Relaxed structures: Pm-3m YPt3(111) on P-6m2 WC(11-20)

1 cell of YPt3(111) on 2 of WC(11-20), with [1-10] along [0001]; the film is strained by +0.5% and −2.0% in the plane and +0.8% along its normal. The learned potential PET-MAD placed the film on the substrate, for up to three pairs of terminations. DFT then relaxed up to 6 Å on each side of the interface, with the rest of the substrate held and the rest of the film rigid, and the same atoms of each slab alone.

The interface (16 C, 15 Pt, 16 W and 5 Y atoms), relaxed in r2SCAN+rVV10:
52
Lattice="-5.6658 0 0 -2.8329 -5.0315 0 0 0 35.84" pbc="T T F"
C -7.081 -4.07 6.985
C -4.248 -4.07 6.985
W -5.666 -2.609 6.953
W -2.833 -2.609 6.953
W -5.665 -5.025 8.249
W -2.832 -5.025 8.249
C -4.25 -1.667 8.281
C -1.417 -1.667 8.281
C -7.084 -4.196 9.75
C -4.251 -4.196 9.75
W -5.666 -2.506 9.751
W -2.833 -2.506 9.751
C -4.252 -1.681 11.2
C -1.419 -1.681 11.2
W -5.665 0 11.195
W -2.832 0 11.195
C -7.084 -4.19 12.648
C -4.248 -4.189 12.647
W -2.833 -2.515 12.649
W -5.666 -2.514 12.654
W -5.665 -5.025 14.095
W -2.832 -5.03 14.096
C -4.251 -1.675 14.1
C -1.415 -1.674 14.101
W -2.833 -2.495 15.545
C -7.071 -4.181 15.565
C -4.26 -4.182 15.563
W -5.665 -2.51 15.578
C -4.224 -1.586 16.919
C -1.441 -1.587 16.919
W -5.665 -0.005 16.988
W -2.833 -0.007 16.974
Pt -2.834 -2.612 18.284
Y -5.665 -2.237 19.162
Pt -7.048 -4.749 19.275
Pt -4.288 -4.749 19.27
Pt -5.662 -3.703 21.587
Y -2.83 -3.599 21.567
Pt -4.275 -1.157 21.591
Pt -1.388 -1.156 21.592
Pt -7.086 -2.814 23.959
Pt -4.254 -2.814 23.957
Pt -5.669 -0.296 23.959
Y -2.837 -0.298 23.958
Pt -7.099 -4.471 26.324
Pt -4.239 -4.472 26.324
Y -5.668 -1.963 26.308
Pt -2.836 -1.994 26.324
Pt -5.668 -3.609 28.639
Pt -4.26 -1.12 28.638
Pt -1.407 -1.12 28.638
Y -2.836 -3.634 28.895

The strained slab of Pm-3m YPt3(111) alone (15 Pt and 5 Y atoms), relaxed in r2SCAN+rVV10:
20
Lattice="-5.6658 0 0 -2.8329 -5.0315 0 0 0 23.04" pbc="T T F"
Y -5.666 -2.012 6.621
Pt -7.093 -4.525 6.854
Pt -4.239 -4.524 6.853
Pt -2.833 -2.03 6.854
Pt -5.665 -3.644 9.149
Pt -4.259 -1.161 9.145
Y -2.831 -3.67 9.161
Pt -1.402 -1.163 9.152
Pt -7.078 -2.806 11.52
Pt -4.247 -2.805 11.519
Pt -5.662 -0.287 11.521
Y -2.829 -0.29 11.52
Pt -7.092 -4.463 13.886
Pt -4.231 -4.463 13.886
Y -5.66 -1.954 13.87
Pt -2.828 -1.985 13.886
Pt -5.66 -3.6 16.2
Pt -4.252 -1.112 16.2
Pt -1.4 -1.111 16.2
Y -2.829 -3.625 16.457
